Relaxed structures: Hf3Tl on amorphous ZrO2

The learned potential PET-MAD made the oxide and the electrode by melting and quenching. DFT then relaxed the atoms toward forces of 0.1 eV/Å.

A periodic stack of oxide and electrode (Hf38O84Tl13Zr42), relaxed in r2SCAN:
177
Lattice="10.5 0 0 0 10.5 0 0 0 25.8424" pbc="T T T"
Zr 3.336 2.416 0.07
Zr 1.058 5.809 0.258
Zr 9.365 9.192 0.603
O 8.022 7.529 0.744
Zr 10.011 2.196 0.807
Zr 6.744 0.906 0.955
O 0.485 4.039 1.049
O 3.35 0.216 1.195
O 5.192 2.515 1.191
O 0.225 7.581 1.163
O 0.204 0.218 1.291
O 4.947 7.932 1.306
O 7.94 2.638 1.379
Zr 6.59 4.192 1.75
O 7.637 9.75 1.736
O 4.759 5.368 1.804
O 2.614 2.572 2.026
O 2.103 5.825 2.131
Zr 6.872 7.877 2.336
O 2.554 8.501 2.369
Zr 1.844 10.412 2.521
O 7.445 5.797 2.646
O 10.382 2.373 2.931
Zr 3.845 6.915 2.887
O 5.827 0.743 3.024
Zr 1.361 3.928 3.081
Zr 0.854 7.346 3.148
Zr 4.318 2.248 3.275
O 10.433 5.494 3.374
O 8.453 7.997 3.623
O 0.433 9.278 3.636
O 5.913 3.571 3.669
O 5.481 7.387 3.971
O 2.824 0.777 4.069
O 8.391 0.607 4.223
O 3.213 3.882 4.171
Zr 8.693 5.967 4.236
O 2.425 6.952 4.473
O 8.458 3.996 4.75
Zr 9.631 2.285 4.873
Zr 6.468 0.489 4.983
Zr 9.349 9.469 4.972
O 0.896 3.358 5.058
O 4.838 1.792 5.33
O 10.082 7.188 5.462
O 4.94 9.601 5.486
O 0.028 0.623 5.648
Zr 6.506 3.958 5.642
O 7.21 6.094 5.783
O 7.418 9.222 5.93
Zr 3.421 0.298 6.007
O 7.33 2.087 6.134
Zr 2.704 3.766 6.169
Zr 5.693 7.734 6.235
Zr 1.689 7.361 6.408
O 1.936 9.416 6.425
O 4.719 4.484 6.581
O 1.686 5.322 6.837
O 3.761 7.406 6.929
O 2.58 1.888 7.062
Hf 8.764 6.787 7.251
Hf 0.431 10.341 7.487
Hf 7.973 9.599 8
Hf 7.222 2.005 8.187
Tl 10.088 2.848 8.17
Hf 5.346 4.537 8.589
Hf 1.158 5.454 8.858
Tl 5.081 10.203 8.89
Hf 3.675 7.261 8.964
Hf 2.544 1.769 9.18
Hf 6.663 7.339 9.425
Hf 8.566 5.016 9.605
Hf 9.901 7.976 9.605
Hf 10.15 0.557 10.187
Tl 2.131 9.363 10.475
Hf 3.208 4.325 10.814
Hf 5.104 2.102 10.948
Hf 0.506 3.329 11.012
Tl 8.044 2.423 11.052
Hf 7.463 10.047 11.061
Hf 6.178 4.811 11.542
Hf 0.984 6.314 11.811
Tl 8.059 7.069 12.034
Tl 4.221 6.942 12.14
Hf 4.691 9.818 12.089
Hf 2.39 1.411 12.406
Tl 10.1 9.098 12.629
Hf 8.941 4.463 12.966
Hf 9.75 1.442 13.395
Hf 6.665 2.555 13.694
Hf 1.107 3.94 13.812
Hf 7.311 9.049 14.016
Hf 2.182 9.298 14.036
Hf 4.086 3.829 14.091
Hf 2.557 6.453 14.474
Hf 6.605 5.539 14.597
Hf 4.373 0.906 14.835
Hf 9.98 6.633 14.77
Tl 4.808 8.303 15.282
Hf 1.399 1.419 15.368
Hf 9.025 3.467 15.644
Hf 10.019 9.42 15.797
Tl 7.437 0.716 15.853
Hf 6.064 3.326 16.745
Tl 1.101 4.701 16.703
Tl 7.809 7.15 16.856
Hf 4.243 5.855 16.976
Hf 3.222 2.776 17.223
Hf 1.602 7.487 17.212
Tl 2.78 10.134 17.231
Tl 9.838 1.26 17.652
O 6.612 3.399 18.7
O 4.763 5.815 18.917
O 3.221 2.371 19.253
O 1.019 7.369 19.265
O 8.47 5.429 19.496
O 5.328 0.805 19.683
Zr 6.645 6.428 19.687
O 6.875 8.399 19.839
O 8.06 1.405 19.919
Zr 10.479 5.645 19.876
Zr 5.114 2.959 20.043
O 10.345 3.509 20.044
O 1.926 4.971 20.037
Zr 0.669 9.367 19.984
Zr 3.229 6.629 20.14
Zr 8.269 3.327 20.176
O 1.461 0.679 20.338
Zr 3.571 0.066 20.421
O 2.904 8.717 20.47
Zr 7.032 10.309 20.499
O 9.253 9.413 20.581
Zr 1.76 2.97 20.657
O 6.502 4.456 21.002
O 5.111 6.884 21.085
O 3.686 3.813 21.392
O 5.847 2.173 21.829
O 10.113 5.861 21.78
O 5.337 9.873 21.86
O 0.729 8.644 22.147
O 3.177 0.993 22.2
O 8.66 3.079 22.238
O 2.821 6.432 22.182
O 7.718 0.048 22.527
O 1.299 3.316 22.644
Zr 9.225 9.099 22.604
Zr 5.495 7.93 22.702
O 7.567 7.783 22.773
Zr 6.228 3.938 23.03
O 10.213 0.399 23.247
Zr 2.986 4.534 23.215
Zr 5.146 0.971 23.395
Zr 9.901 4.608 23.382
O 7.826 5.125 23.452
Zr 1.985 7.729 23.49
O 4.895 5.446 23.557
O 3.804 8.709 23.566
Zr 1.669 0.704 23.727
Zr 8.58 1.601 23.674
O 4.299 2.931 23.923
O 1.306 5.703 24.006
O 6.701 2.19 24.253
O 9.315 8.46 24.584
O 3.564 0.707 24.672
O 9.615 2.993 24.726
Zr 7.857 6.762 24.712
O 5.833 7.502 24.723
O 1.71 9.463 24.73
O 9.657 5.761 25.095
O 1.424 1.917 25.315
O 5.719 10.369 25.342
O 3.072 4.506 25.472
O 2.895 7.206 25.473
O 8.624 0.643 25.65
Zr 4.686 6.022 25.68
Zr 3.83 9.264 25.7
O 6.582 5.159 25.794

A periodic stack of oxide and electrode (Hf38O84Tl13Zr42), relaxed in r2SCAN:
177
Lattice="10.5 0 0 0 10.5 0 0 0 25.7632" pbc="T T T"
Zr 2.052 3.036 0.198
O 8.245 9.404 0.224
O 2.623 1.12 0.703
Zr 9.453 2.759 0.663
O 5.334 1.182 0.974
O 3.286 6.476 0.961
O 0.538 4.372 1.133
Zr 2.154 8.299 1.266
O 8.338 4.271 1.504
O 8.05 1.442 1.644
O 0.385 6.842 1.581
Zr 9.268 8.289 1.556
O 5.968 4.894 1.688
O 0.555 9.48 1.722
O 0.317 1.944 1.872
O 3.397 3.358 1.885
O 3.702 9.686 1.862
Zr 3.849 1.449 2.377
Zr 4.108 5.251 2.411
O 8.085 7.055 2.698
Zr 0.378 0.427 3.148
Zr 0.491 5.361 3.057
O 6.302 9.595 3.069
O 8.919 9.628 3.155
Zr 7.329 4.853 3.284
O 2.456 7.925 3.295
O 4.871 6.895 3.441
Zr 7.394 0.864 3.531
Zr 4.404 8.865 3.649
O 2.3 0.939 3.679
O 2.309 4.885 3.685
O 5.307 1.407 3.886
O 9.34 4.585 3.975
O 5.243 4.522 4.168
O 7.371 2.958 4.276
O 0.159 6.982 4.292
Zr 7.469 8.322 4.288
O 9.481 1.377 4.412
O 7.338 6.181 4.989
O 0.685 9.917 5.15
Zr 1.76 7.936 5.279
O 5.697 8.293 5.297
O 3.254 9.431 5.267
O 7.555 10.425 5.34
Zr 5.608 2.845 5.452
Zr 5.173 6.326 5.528
Zr 9.687 3.042 5.643
O 0.468 4.771 5.714
O 3.119 6.348 5.743
O 1.107 2.406 5.814
O 3.595 2.536 5.769
Zr 2.354 4.217 5.825
Zr 2.443 0.757 5.902
Zr 9.451 6.266 5.876
O 8.782 8.234 5.862
Zr 9.39 10.187 6.169
O 5.405 4.578 6.663
O 8.695 4.545 6.831
O 0.507 7.308 6.856
O 6.85 2.524 7.049
O 9.45 1.564 7.225
Tl 5.386 10.366 7.78
Hf 6.984 4.421 7.915
Tl 4.859 7.461 8.449
Hf 7.859 1.565 8.604
Tl 2.144 5.057 8.736
Hf 0.476 8.037 8.728
Hf 2.784 9.947 9.027
Hf 0.115 0.649 9.151
Hf 3.176 2.297 9.785
Tl 7.615 6.439 9.839
Hf 8.275 9.301 9.813
Hf 9.797 3.833 9.951
Hf 4.715 5.255 10.456
Hf 5.742 0.488 10.701
Hf 2.766 7.588 10.744
Tl 6.924 3.236 10.947
Tl 10.082 6.629 11.419
Hf 1.902 4.661 11.674
Hf 5.604 8.098 11.672
Hf 0.38 9.429 11.655
Hf 3.209 0.064 11.884
Hf 8.662 0.926 11.917
Hf 0.994 1.959 12.026
Hf 4.341 3.017 12.521
Hf 6.764 5.569 12.772
Hf 9.682 4.094 13.006
Hf 3.848 6.258 13.154
Hf 8.361 8.51 13.384
Tl 5.819 10.401 13.608
Hf 0.67 6.987 14.216
Hf 7.051 2.656 14.273
Hf 1.948 3.86 14.529
Hf 3.185 8.961 14.473
Hf 0.181 9.864 14.659
Tl 10.018 2.131 15.036
Hf 5.953 7.521 14.961
Hf 4.057 1.678 15.246
Hf 5.064 4.334 15.186
Tl 8.332 5.588 15.206
Hf 7.82 0.221 15.77
Tl 3.297 6.465 16.161
Hf 8.939 8.152 16.651
Hf 5.014 9.748 16.852
Tl 0.391 5.548 17.04
Hf 1.459 8.526 17.028
Tl 2.203 0.756 17.188
Hf 6.075 2.152 17.366
Hf 8.714 3.31 17.431
Hf 2.759 3.753 17.471
Tl 6.518 5.479 17.683
Hf 9.898 0.266 17.867
O 8.494 7.886 18.676
O 4.823 9.221 18.81
O 4.055 4.5 18.92
Zr 3.258 6.352 19.242
O 5.669 2.208 19.333
O 2.02 3.082 19.29
O 1.954 8.065 19.272
O 9.189 3.154 19.421
Zr 6.564 8.203 19.441
Zr 10.292 7.913 19.562
O 9.897 10.051 19.791
Zr 0.46 4.195 19.886
Zr 3.157 9.681 20.113
Zr 4.032 2.942 20.303
O 10.026 5.997 20.325
O 4.849 7.05 20.333
O 2.955 1.125 20.537
Zr 7.261 3.015 20.488
O 7.197 9.799 20.61
O 2.191 5.435 20.741
O 7.379 6.955 20.97
O 5.744 4.307 21.252
O 4.562 9.595 21.488
Zr 9.016 10.171 21.637
O 5.429 1.921 21.729
O 1.759 9.627 21.734
O 8.052 1.575 21.818
O 8.523 4.157 21.942
O 9.883 8.245 21.892
Zr 5.73 6.269 22.027
O 0.651 3.395 22.068
Zr 8.945 6.133 22.082
Zr 6.025 0.074 22.224
O 3.169 3.143 22.214
Zr 1.854 1.286 22.284
O 10.36 0.854 22.653
Zr 2.143 4.931 22.735
O 2.646 7.031 22.98
Zr 9.414 2.725 23.229
O 0.218 6.151 23.19
Zr 1.126 8.205 23.159
O 7.657 9.586 23.223
O 4.318 5.234 23.333
O 5.314 7.788 23.357
Zr 5.018 3.082 23.471
O 7.434 6.313 23.455
O 2.902 0.604 23.702
O 5.647 1.06 24.111
O 6.536 3.811 24.477
Zr 7.104 8.121 24.647
Zr 4.022 6.871 24.702
O 8.447 1.784 24.822
O 0.472 2.5 24.812
O 9.22 4.376 24.792
O 1.936 5.022 24.795
O 3.693 2.947 24.879
O 0.712 7.92 25.116
O 3.156 8.707 25.188
Zr 4.029 0.128 25.327
Zr 0.111 5.859 25.397
O 5.785 9.447 25.418
O 5.863 6.67 25.582
Zr 7.262 5.155 25.681
O 8.637 6.86 25.706
Zr 7.056 0.603 25.76

A periodic stack of oxide and electrode (Hf38O84Tl13Zr42), relaxed in r2SCAN:
177
Lattice="10.5 0 0 0 10.5 0 0 0 25.3282" pbc="T T T"
O 2.679 1.996 0.039
Zr 3.687 3.876 0.09
O 5.436 5.075 0.194
Zr 7.316 9.187 0.172
O 9.167 3.075 0.418
O 1.482 7.899 0.406
Zr 7.152 1.984 0.462
O 8.388 0.39 0.829
O 9.305 8.48 0.796
O 0.617 0.81 0.906
O 2.657 5.395 0.908
O 5.845 0.162 1.193
O 7.696 5.756 1.16
O 3.155 10.256 1.396
O 10.448 5.631 1.571
Zr 5.651 6.524 1.605
O 4.372 8.043 1.713
O 1.04 3.207 1.753
O 6.976 8.147 1.946
O 6.998 2.938 2.153
Zr 2.08 8.557 2.231
Zr 2.261 1.491 2.259
O 3.738 3.259 2.253
Zr 9.026 6.948 2.29
Zr 9.853 10.289 2.337
Zr 9.473 3.633 2.404
Zr 2.004 4.789 2.848
Zr 5.169 9.624 2.93
O 0.022 8.226 3.071
O 2.118 6.747 3.185
O 1.345 10.336 3.246
O 9.779 1.842 3.345
Zr 5.405 2.451 3.433
O 8.567 5.121 3.425
O 4.021 0.85 3.469
O 5.553 6.011 3.486
O 6.473 0.778 3.852
O 3.482 8.859 4.029
O 0.314 4.206 4.106
O 8.867 9.862 4.066
O 2.076 2.054 4.337
O 3.022 4.919 4.641
O 6.163 8.805 4.615
O 8.494 7.216 4.753
Zr 6.36 6.773 5.103
Zr 2.843 6.992 5.144
Zr 2.573 10.494 5.098
O 5.403 3.32 5.16
Zr 10.086 8.488 5.17
Zr 0.239 2.327 5.27
Zr 9.335 5.241 5.342
Zr 7.372 10.287 5.378
O 0.454 6.528 5.606
O 1.637 8.654 5.731
O 8.952 3.208 5.87
O 7.248 5.207 5.919
O 0.755 0.549 6.171
Zr 3.493 3.724 6.247
O 4.65 6.817 6.227
O 4.007 0.117 6.417
O 9.041 9.703 6.521
O 6.935 1.266 6.737
O 1.536 3.254 6.701
Zr 6.899 3.379 6.872
O 4.868 2.564 7.5
Hf 1.121 7.025 7.591
Hf 5.282 0.578 7.834
Hf 10.402 10.126 7.936
Hf 3.929 6.147 8.081
Tl 9.284 5.118 8.359
Hf 1.525 4.051 8.596
Tl 7.367 9.155 8.863
Tl 2.343 1.085 9.198
Hf 4.538 3.347 9.378
Tl 9.897 2.03 9.63
Hf 9.929 7.569 9.8
Hf 6.951 4.966 9.883
Hf 2.214 8.754 9.99
Tl 5.048 7.813 10.226
Hf 4.633 0.17 10.863
Hf 7.139 1.968 10.853
Tl 2.009 5.963 10.858
Hf 8.941 9.931 11.311
Hf 9.748 4.582 11.366
Hf 1.832 3.089 11.671
Hf 7.738 7.093 11.725
Tl 1.526 0.204 12.108
Hf 4.831 5.593 12.087
Tl 4.583 2.662 12.372
Hf 0.485 7.993 12.598
Hf 9.502 1.88 12.835
Hf 6.019 9.114 12.928
Hf 7.258 4.09 13.075
Hf 3.41 7.834 13.579
Tl 9.357 6.063 13.933
Hf 3.821 0.194 13.982
Hf 6.708 1.363 13.975
Hf 1.856 5.141 13.983
Hf 8.475 9.003 14.182
Hf 6.444 6.618 14.653
Hf 4.626 4.136 14.843
Hf 2.021 2.289 14.915
Hf 0.426 10.25 14.948
Hf 9.857 3.487 15.236
Hf 0.858 7.289 15.725
Hf 5.865 9.303 16.021
Tl 3.844 6.786 16.268
Tl 8.373 0.992 16.385
Tl 4.675 1.593 16.583
Hf 6.936 3.572 16.633
Hf 2.755 9.704 16.64
Tl 8.828 5.773 16.82
Hf 1.826 4.392 17.026
Hf 8.931 8.725 17.056
Hf 0.522 1.599 17.489
Hf 6.137 6.62 17.972
O 1.333 6.256 18.061
O 6.897 8.636 18.127
O 6.329 4.313 18.59
O 3.258 4.426 18.631
O 2.613 9.389 18.663
O 9.714 8.349 18.944
Zr 4.69 9.728 19.071
Zr 4.649 3.097 19.275
Zr 3.048 6.428 19.264
O 3.997 1.157 19.59
O 1.07 1.27 19.555
Zr 10.421 6.387 19.608
O 4.798 7.586 19.617
Zr 0.779 9.614 19.649
O 9.343 4.646 19.699
O 7.015 6.437 19.926
Zr 7.852 8.623 20.089
Zr 0.209 3.125 20.27
O 6.331 10.035 20.33
O 1.563 7.657 20.41
Zr 7.528 4.4 20.456
O 1.217 4.957 20.582
O 6.184 2.947 20.801
O 9.165 10.035 20.835
O 3.866 5.625 21.027
O 9.24 7.154 21.147
O 3.741 9.686 21.15
Zr 2.747 1.129 21.226
O 8.967 2.587 21.236
O 3.703 3.044 21.17
Zr 5.507 6.664 21.536
O 1.32 10.085 21.561
O 1.368 2.65 21.94
O 6.993 8.24 21.948
Zr 2.483 4.443 22.237
Zr 5.505 9.799 22.245
Zr 8.858 0.825 22.313
O 6.828 5.225 22.291
Zr 2.348 8.397 22.449
O 4.433 7.907 22.641
O 6.905 0.95 22.716
O 4.259 1.041 22.826
Zr 5.555 2.684 22.777
Zr 8.874 7.606 23.066
O 2.199 6.337 23.151
O 4.162 4.06 23.44
O 0.377 8.001 23.419
O 10.299 1.096 23.726
O 8.732 9.528 23.794
O 2.471 9.737 24.02
O 7.173 3.255 24.058
O 9.453 5.828 24.072
O 1.533 4.13 24.257
O 5.65 9.639 24.283
O 7.221 7.292 24.4
Zr 7.502 5.217 24.604
Zr 0.978 6.172 24.84
Zr 0.343 9.585 24.895
Zr 4.087 0.32 25.023
O 5.192 2.143 25.031
Zr 0.539 2.453 25.004

A periodic stack of oxide and electrode (Hf38O84Tl13Zr42), relaxed in r2SCAN:
177
Lattice="10.5 0 0 0 10.5 0 0 0 25.4682" pbc="T T T"
Zr 7.375 5.785 0.086
Zr 6.355 2.106 0.236
O 8.254 2.972 0.222
O 5.832 4.26 0.18
Zr 3.821 5.01 0.37
Zr 3.646 10.321 0.383
Zr 1.061 7.857 0.459
O 2.162 6.135 0.818
O 7.48 0.274 1.058
O 10.487 4.073 1.245
O 7.855 7.636 1.265
O 2.717 8.681 1.325
O 4.773 1.508 1.477
O 9.987 1.464 1.479
O 2.327 0.88 1.618
O 5.203 9.348 1.609
O 10.302 9.383 1.55
O 2.758 3.883 1.707
O 4.82 6.223 1.879
O 0.007 6.837 1.94
O 7.704 4.932 1.963
Zr 8.882 3.114 2.352
Zr 1.2 5.208 2.47
O 7.027 2.237 2.611
Zr 0.639 0.486 2.801
Zr 3.371 2.336 2.837
Zr 9.081 8.046 2.845
Zr 6.349 0.29 2.932
Zr 4.003 8.015 2.859
Zr 6.184 5.385 3.222
O 2.401 6.74 3.551
O 4.771 3.918 3.665
O 9.945 4.375 3.704
O 7.75 9.462 3.716
O 9.741 1.786 3.928
O 7.547 6.855 3.925
O 2.705 9.303 3.992
O 4.712 1.294 4.085
O 1.883 1.629 4.075
O 5.222 9.264 4.146
O 10.375 9.63 4.202
O 2.066 4.222 4.282
O 4.995 6.71 4.536
O 9.986 7.092 4.6
O 7.282 4.253 4.665
Zr 1.261 8.152 4.902
O 7.134 1.107 5.131
Zr 0.471 3.098 5.119
Zr 5.874 2.799 5.174
Zr 3.424 5.444 5.193
Zr 6.636 8.188 5.26
Zr 8.821 5.538 5.375
Zr 9.121 0.375 5.505
Zr 3.865 10.372 5.503
O 2.284 6.857 6.139
O 4.727 4.212 6.231
O 10.274 4.581 6.232
O 7.881 9.366 6.429
O 10.26 1.795 6.511
O 7.446 6.647 6.587
O 4.671 1.473 6.657
O 5.247 9.276 6.703
Hf 6.611 0.585 7.225
Tl 1.524 9.943 7.217
Tl 7.608 3.258 7.941
Hf 2.316 6.809 8.127
Hf 4.199 4.372 8.15
Hf 8.681 9.192 8.367
Hf 7.366 6.082 8.549
Hf 9.958 1.343 8.6
Hf 3.87 1.489 8.691
Hf 4.838 9.104 8.759
Tl 1.423 3.872 8.991
Tl 10.153 6.891 9.353
Tl 4.67 6.491 9.964
Hf 1.934 9.805 10.001
Hf 6.832 0.441 10.096
Hf 6.011 3.182 10.35
Hf 9.215 4.23 10.644
Hf 7.134 8.21 10.86
Hf 9.629 10.026 11.16
Hf 1.795 6.992 11.339
Hf 1.126 1.904 11.427
Hf 3.581 4.159 11.633
Hf 4.063 1.001 11.696
Hf 6.689 5.533 11.926
Hf 8.259 1.949 12.431
Hf 9.352 7.026 12.366
Hf 4.407 8.228 12.357
Hf 1.769 9.83 12.829
Tl 0.928 4.664 12.917
Hf 6.442 10.322 13.28
Hf 5.671 3.122 13.406
Hf 8.543 4.406 13.893
Hf 2.74 2.45 14.166
Hf 6.751 7.407 14.319
Tl 9.292 9.648 14.286
Hf 1.336 7.574 14.41
Hf 0.026 2.009 14.451
Hf 3.961 6.009 14.642
Hf 4.154 8.96 15.124
Hf 7.697 1.695 15.427
Hf 1.177 4.781 15.873
Tl 6.287 4.458 15.984
Tl 9.318 6.767 15.965
Tl 1.429 10.2 15.986
Tl 4.761 1.563 16.215
Tl 7.031 9.549 16.562
Tl 9.205 3.628 16.988
Hf 2.244 7.365 17.197
Hf 5.484 7.057 17.33
Hf 1.789 2.226 17.441
Hf 3.646 4.556 17.683
O 6.73 6.011 18.619
Zr 0.722 4.948 18.836
O 0.687 6.99 18.88
O 5.617 0.304 19.14
O 2.635 1.163 19.152
O 0.779 2.822 19.224
O 4.897 3.758 19.238
O 5.3 8.019 19.235
O 2.723 8.518 19.197
O 0.054 10.027 19.208
Zr 7.514 0.307 19.399
Zr 6.889 4.052 19.415
O 2.657 5.049 19.697
O 7.864 2.272 19.846
Zr 3.895 10.205 19.906
Zr 3.744 6.882 20.036
Zr 0.764 8.513 20.18
O 8.036 8.999 20.199
Zr 3.232 2.955 20.251
Zr 7.017 7.228 20.269
Zr 0.587 1.114 20.36
O 8.076 5.392 20.57
O 1.905 10.113 21.175
O 9.333 0.806 21.282
O 4.245 1.389 21.307
O 6.369 3.584 21.448
O 5.317 6.548 21.395
O 6.861 0.386 21.608
O 2.431 7.413 21.619
O 1.631 2.31 21.667
O 0.232 5.663 21.704
O 4.392 9.223 21.724
Zr 7.861 2.18 22.07
O 3.392 4.131 22.104
O 10.443 8.826 22.093
O 7.963 7.452 22.17
Zr 8.511 9.518 22.431
Zr 8.839 5.661 22.457
Zr 1.921 5.716 22.745
Zr 5.168 0.303 22.819
O 9.076 3.597 22.86
Zr 2.043 9.119 23.024
Zr 5.287 4.124 23.106
Zr 5.136 7.519 23.264
O 6.474 9.131 23.372
Zr 2.263 2.459 23.534
O 6.805 5.421 23.487
O 6.24 2.287 23.578
O 8.548 0.802 23.693
O 3.105 0.578 23.812
O 3.988 5.85 23.905
O 1.382 7.268 23.976
O 1.358 4.296 24.092
O 3.76 8.693 24.212
O 0.496 1.86 24.433
O 3.877 3.223 24.562
O 9.18 5.635 24.604
O 8.819 9.014 24.577
Zr 10.002 3.656 24.792
O 1.063 9.703 24.763
O 5.492 0.284 24.905
O 6.023 7.268 25.079
Zr 9.813 0.264 25.247
Zr 6.936 9.099 25.447

A periodic stack of oxide and electrode (Hf38O84Tl13Zr42), relaxed in r2SCAN:
177
Lattice="10.5 0 0 0 10.5 0 0 0 25.1336" pbc="T T T"
Zr 1.826 2.747 0.231
Zr 1.788 8.229 0.169
Zr 9.396 0.347 0.285
O 0.211 9.346 0.354
Zr 7.265 3.033 0.638
Zr 9.575 5.697 0.602
O 2.973 4.327 0.78
O 0.776 6.682 1.022
O 3.432 6.842 1.001
O 3.264 1.48 1.104
O 5.584 9.861 1.056
O 6.072 7.276 1.203
O 0.489 4.088 1.343
O 0.588 1.48 1.433
O 2.82 9.365 1.54
O 5.697 4.599 1.679
O 8.292 9.653 1.719
O 8.418 4.439 1.779
O 8.501 1.668 1.967
O 6.017 2.059 1.963
O 8.873 6.987 2.016
Zr 2.027 5.523 2.205
Zr 4.482 8.263 2.188
Zr 6.803 0.279 2.63
Zr 7.1 6.073 2.649
Zr 2.203 0.58 2.658
Zr 10.002 2.782 2.849
Zr 9.285 8.588 3.278
Zr 5.24 3.392 3.38
O 3.496 4.709 3.396
O 0.542 9.671 3.381
O 2.726 7.242 3.543
O 5.349 7.004 3.592
O 3.657 2.05 3.722
O 5.405 9.6 3.688
O 0.844 4.67 3.801
O 1.144 1.986 3.902
O 6.814 4.577 4.063
O 7.814 7.357 4.136
O 7.946 9.965 4.317
O 2.957 10.073 4.282
O 6.12 1.623 4.48
O 0.038 7.339 4.579
O 9.225 2.047 4.679
Zr 2.451 3.556 4.913
Zr 1.633 8.583 4.928
Zr 4.002 6.22 5.005
Zr 6.453 8.392 5.142
Zr 4.383 0.664 5.253
O 4.638 4.134 5.4
Zr 0.117 5.562 5.739
Zr 7.613 1.117 5.895
Zr 0.383 1.53 5.92
O 8.738 5.232 5.915
O 2.319 5.468 5.968
O 2.78 1.845 6.127
O 0.709 3.492 6.113
O 5.759 6.676 6.058
O 3.223 7.858 6.149
Zr 6.816 4.861 6.171
O 1.058 10.008 6.314
O 5.948 10.125 6.318
O 7.253 2.964 6.736
O 9.359 0.728 6.996
Tl 8.347 8.244 7.431
Hf 2.527 6.794 7.824
Hf 3.539 2.104 7.985
Hf 0.611 9.477 8.267
Hf 5.786 10.48 8.425
Hf 6.595 2.792 8.702
Tl 4.471 4.746 8.664
Hf 8.771 0.884 8.945
Tl 7.48 5.791 9.241
Hf 10.325 6.768 9.159
Tl 1.053 2.239 9.396
Tl 3.073 10.177 9.637
Tl 4.887 7.406 10.157
Hf 1.95 4.939 10.3
Hf 8.005 8.887 10.325
Hf 9.173 3.71 10.609
Hf 4.386 2.01 10.867
Hf 1.911 7.924 11.023
Hf 0.034 0.019 11.177
Hf 6.225 4.226 11.539
Hf 7.569 1.367 11.612
Tl 10.291 6.172 12.113
Hf 5.441 9.658 12.065
Hf 7.16 6.625 12.396
Hf 0.782 3.063 12.494
Tl 2.589 0.273 12.738
Tl 3.522 4.295 12.687
Hf 4.144 7.306 13.19
Tl 8.565 9.325 13.219
Hf 8.421 3.768 13.648
Tl 5.489 2.327 13.748
Hf 10.217 1.077 14.112
Hf 1.874 5.838 14.431
Hf 1.23 8.703 14.409
Hf 9.245 6.718 14.772
Hf 5.46 5.225 14.989
Hf 6.487 8.106 14.976
Hf 4.506 10.304 15.003
Hf 2.542 2.414 15.076
Hf 7.471 0.969 15.27
Tl 0.079 4.25 15.948
Hf 3.638 7.582 16.207
Hf 9.195 9.312 16.37
Tl 7.527 3.775 16.714
Hf 2.111 10.458 16.864
Hf 10.074 1.659 16.979
Hf 5.062 2.192 16.951
Hf 0.713 7.184 16.991
Hf 2.976 4.638 17.179
Hf 7.936 6.671 17.467
Hf 6.127 9.788 17.457
O 2.871 6.785 18.186
O 5.852 1.066 18.591
O 9.73 6.425 18.621
O 2.876 0.243 18.828
O 10.189 2.292 18.944
O 4.464 4.568 18.857
O 1.831 4.076 18.951
O 5.138 9.124 19.219
Zr 1.777 1.97 19.253
Zr 10.209 4.508 19.333
O 6.911 6.538 19.286
Zr 3.038 8.732 19.338
Zr 7.834 1.933 19.358
Zr 6.362 4.516 19.619
O 8.346 3.918 19.782
Zr 3.102 5.574 20.012
Zr 10.2 7.852 20.252
O 8.404 8.786 20.256
O 3.537 2.341 20.364
O 1.16 6.253 20.431
Zr 6.471 8.138 20.434
Zr 4.861 0.71 20.504
O 1.373 9.01 20.506
O 6.268 2.518 20.699
O 4.083 7.245 20.816
O 6.516 10.204 21.197
O 8.779 1.274 21.287
O 0.11 3.879 21.255
O 1.322 1.481 21.353
O 3.559 9.787 21.36
O 9.433 6.325 21.546
O 6.234 5.113 21.66
O 2.712 4.703 21.75
Zr 8.395 9.965 22.14
O 10.14 8.915 22.159
Zr 2.893 2.726 22.293
Zr 1.291 10.178 22.262
Zr 0.841 5.473 22.416
O 7.078 7.864 22.433
O 4.668 1.543 22.496
O 8.095 3.621 22.548
Zr 9.768 2.559 22.672
Zr 6.077 3.214 22.682
Zr 3.788 8.047 22.728
Zr 7.937 5.8 22.822
O 10.246 0.621 23.413
O 2.09 6.898 23.408
O 1.193 3.448 23.518
O 4.263 3.861 23.628
O 2.452 9.335 23.717
O 5.041 9.437 23.709
O 9.824 5.175 23.8
O 2.592 1.398 23.876
O 5.041 6.898 23.871
O 7.931 9.914 24.162
O 6.661 4.551 24.411
O 6.157 1.875 24.456
Zr 4.494 0.705 24.561
O 8.096 6.841 24.607
Zr 6.622 8.352 24.62
O 8.952 2.354 24.707
Zr 4.697 5.277 25.071
